Relaxed surfaces of Zr2BSe (R-3m)

Miller indices refer to the conventional cell with roughly a = 3.6 Å, c = 18.9 Å. A slab's termination, or an adsorbate's site, needn't be the most stable one. Unless it was free, the lattice is the bulk crystal's, which may come from another functional.

A (0001) slab (4 B, 4 Se and 8 Zr atoms), relaxed in r2SCAN:
16
Lattice="3.5849 0 0 0 6.2092 0 0 0 27.6699" pbc="T T F"
Se 0 0.096 7.597
Zr 1.792 5.266 9.356
Zr 0 1.973 9.451
B 0 4.142 10.633
B 1.792 1.026 10.688
Zr 1.792 3.123 11.906
Zr 0 6.183 11.971
Se 0 2.087 13.817
Se 1.792 5.158 13.853
Zr 1.792 1.061 15.699
Zr 0 4.121 15.763
B 0 0.009 16.982
B 1.792 3.102 17.037
Zr 1.792 5.271 18.219
Zr 0 1.978 18.314
Se 1.792 0.939 20.073

A (0001) slab (2 B, 2 Se and 4 Zr atoms), relaxed in r2SCAN with the first 3 atoms held:
8
Lattice="3.5849 0 0 -1.7924 3.1046 0 0 0 25.7719" pbc="T T F"
B 1.792 1.035 10.667
Zr 0 0 11.937
Se 0 2.07 13.835
Se 0 0 7.568
Zr 0 2.07 9.222
Zr 1.792 1.035 15.748
B 0 0 17.063
Zr 0 2.07 18.172

A (10-14) slab (6 B, 6 Se and 12 Zr atoms), relaxed in r2SCAN:
24
Lattice="3.5849 0 0 0 7.5675 0 0 0 28.3386" pbc="T T F"
Se 1.792 2 7.394
Zr 0 4.213 7.737
B 1.792 5.769 7.751
Zr 0 7.474 7.931
Zr 1.792 5.956 10.158
B 0 0.011 10.264
Se 0 3.77 10.303
Zr 1.792 1.623 10.372
Zr 0 0.088 12.674
B 1.792 1.714 12.856
Se 1.792 5.498 12.888
Zr 0 3.334 13.072
Zr 1.792 1.761 15.266
B 0 3.381 15.482
Se 0 7.165 15.45
Zr 1.792 5.007 15.664
Se 1.792 1.325 18.036
Zr 0 3.472 17.967
B 1.792 5.084 18.075
Zr 0 6.706 18.18
Zr 1.792 5.189 20.408
Zr 1.792 0.881 20.602
B 0 6.893 20.588
Se 0 3.094 20.945

A (10-17) slab (14 B, 14 Se and 28 Zr atoms), relaxed in r2SCAN:
56
Lattice="7.1698 0 0 -1.7924 9.6233 0 0 0 29.3061" pbc="T T F"
Se -0.001 5.841 7.322
Zr 1.724 4.146 8.379
Zr 5.446 4.145 8.381
B 0.001 2.522 8.723
B 3.582 2.52 8.653
Zr 1.799 1.013 9.09
Zr 5.371 1.017 9.107
Se 1.809 8.509 9.327
Se 5.36 8.514 9.32
Zr -0.001 6.553 10.178
Zr 3.585 6.605 10.29
B 1.784 4.952 10.574
B 5.385 4.954 10.576
Zr 3.585 3.391 10.901
Zr 0 3.373 10.966
Se 1.8 1.316 11.671
Se 5.369 1.325 11.68
Zr 1.781 8.886 12.272
Zr 5.388 8.891 12.27
B -0.002 7.298 12.552
B 3.586 7.304 12.554
Zr 1.784 5.694 12.859
Zr 5.384 5.694 12.865
Se 0 3.665 13.683
Se 3.584 3.659 13.657
Zr 1.794 1.627 14.442
Zr 5.376 1.626 14.447
B 7.169 0.001 14.65
B 1.794 9.622 14.656
Zr -0.002 7.997 14.864
Zr 3.586 7.997 14.859
Se 1.792 5.958 15.623
Se 5.378 5.965 15.649
Zr 0.008 3.93 16.448
Zr 3.578 3.93 16.442
B 1.794 2.326 16.754
B 5.376 2.319 16.752
Zr 0.011 0.737 17.034
Zr 3.575 0.733 17.037
Se -0.008 8.307 17.635
Se 3.593 8.299 17.626
Zr 1.793 6.251 18.34
Zr 5.378 6.232 18.406
B 0.009 4.671 18.733
B 3.577 4.67 18.73
Zr 5.377 3.018 19.016
Zr 1.793 3.07 19.128
Se -0.017 1.114 19.979
Se 3.602 1.11 19.987
Zr -0.007 8.61 20.216
Zr 3.591 8.606 20.199
B 1.791 7.102 20.583
B 5.38 7.103 20.654
Zr 0.068 5.478 20.927
Zr 3.517 5.478 20.925
Se 1.793 3.782 21.984

A (1 0 -1 10) slab (7 B, 7 Se and 14 Zr atoms), relaxed in r2SCAN:
28
Lattice="3.5849 0 0 0 12.1337 0 0 0 25.8102" pbc="T T F"
Zr 0 7.338 7.716
Se 0 11.523 7.984
B 1.792 5.783 8.178
Zr 0 4.31 8.807
Zr 1.792 9.972 9.173
Se 1.792 2.277 9.499
B 0 8.355 9.78
Zr 1.792 6.888 10.32
Zr 0 0.452 10.644
Se 0 4.932 11.318
B 1.792 11.045 11.293
Zr 0 9.513 11.88
Zr 1.792 3.044 12.332
B 0 1.542 12.905
Se 1.792 7.609 12.905
Zr 1.792 0.04 13.478
Zr 0 5.705 13.93
B 1.792 4.173 14.517
Se 0 10.286 14.492
Zr 0 2.633 15.166
Zr 1.792 8.331 15.491
B 0 6.863 16.03
Se 1.792 0.807 16.311
Zr 1.792 5.246 16.637
Zr 0 10.908 17.003
B 1.792 9.435 17.632
Se 0 3.695 17.826
Zr 0 7.881 18.095
